Relaxed structures: Fm-3m Mg2Si(110) on F-43m ScAuSn(110)

1 cell of Mg2Si(110) on 1 of ScAuSn(110), with [1-10] along [1-10]; the film is strained by +2.0% and +2.0% in the plane and −0.8% along its normal. The learned potential PET-MAD placed the film on the substrate, for up to three pairs of terminations. DFT then relaxed up to 6 Å on each side of the interface, with the rest of the substrate held and the rest of the film rigid, and the same atoms of each slab alone.

The interface (10 Au, 20 Mg, 10 Sc, 10 Si and 10 Sn atoms), relaxed in r2SCAN+rVV10:
60
Lattice="4.5607 0 0 0 6.4499 0 0 0 56" pbc="T T F"
Sn 2.275 0.13 6.563
Au 4.56 4.958 6.844
Sc 2.279 3.28 6.894
Sc 0.002 0.005 9.06
Au 2.281 1.576 9.087
Sn 4.559 3.204 9.071
Sn 2.28 0 11.358
Sc 2.28 3.225 11.358
Au 0 4.837 11.358
Sc 0 0 13.638
Au 2.28 1.613 13.638
Sn 0 3.225 13.638
Sn 2.28 0 15.919
Sc 2.28 3.225 15.919
Au 0 4.837 15.919
Sc 0 0 18.199
Au 2.28 1.613 18.199
Sn 0 3.225 18.199
Sn 2.28 0 20.479
Sc 2.28 3.225 20.479
Au 0 4.837 20.479
Sc 0 0 22.76
Au 2.28 1.613 22.76
Sn 0 3.225 22.76
Sn 2.279 0.008 25.035
Sc 2.279 3.239 25.033
Au 4.56 4.841 25.035
Sc 4.558 0 27.292
Sn 4.559 3.162 27.276
Au 2.278 1.537 27.355
Mg 2.277 3.119 29.528
Si 4.558 4.781 29.536
Mg 2.277 6.389 29.554
Si 2.277 1.554 31.802
Mg 4.557 3.171 31.763
Mg 4.557 6.433 31.807
Mg 2.276 3.173 34.007
Si 4.556 4.786 33.994
Mg 2.276 6.394 34.014
Si 2.275 1.567 36.23
Mg 4.555 3.172 36.23
Mg 4.556 6.411 36.23
Mg 2.276 3.187 38.446
Si 4.556 4.792 38.446
Mg 2.275 6.397 38.447
Si 2.275 1.567 40.663
Mg 4.555 3.172 40.663
Mg 4.556 6.411 40.662
Mg 2.276 3.187 42.879
Si 4.556 4.792 42.879
Mg 2.275 6.397 42.879
Si 2.275 1.567 45.096
Mg 4.555 3.172 45.096
Mg 4.556 6.411 45.095
Mg 2.277 3.163 47.325
Mg 2.276 6.421 47.325
Si 4.556 4.792 47.357
Mg 4.556 0.106 49.417
Mg 4.556 3.019 49.411
Si 2.275 1.567 49.53

The strained slab of Fm-3m Mg2Si(110) alone (20 Mg and 10 Si atoms), relaxed in r2SCAN+rVV10:
30
Lattice="4.5607 0 0 0 6.4499 0 0 0 33.6" pbc="T T F"
Si 4.552 4.817 6.835
Mg 2.27 3.357 6.957
Mg 2.27 6.268 6.963
Si 2.271 1.593 9.012
Mg 4.552 3.227 9.047
Mg 4.553 6.414 9.049
Mg 2.27 3.226 11.262
Si 4.551 4.818 11.293
Mg 2.271 6.409 11.263
Si 2.268 1.593 13.465
Mg 4.548 3.199 13.466
Mg 4.55 6.438 13.465
Mg 2.269 3.213 15.681
Si 4.549 4.818 15.682
Mg 2.268 6.423 15.682
Si 2.268 1.593 17.898
Mg 4.548 3.199 17.898
Mg 4.55 6.438 17.898
Mg 2.269 3.213 20.114
Si 4.549 4.818 20.114
Mg 2.268 6.423 20.115
Si 2.268 1.593 22.331
Mg 4.548 3.199 22.331
Mg 4.55 6.438 22.33
Mg 2.27 3.19 24.56
Si 4.55 4.818 24.592
Mg 2.269 6.448 24.561
Mg 4.549 3.046 26.646
Mg 4.549 0.132 26.652
Si 2.268 1.593 26.765
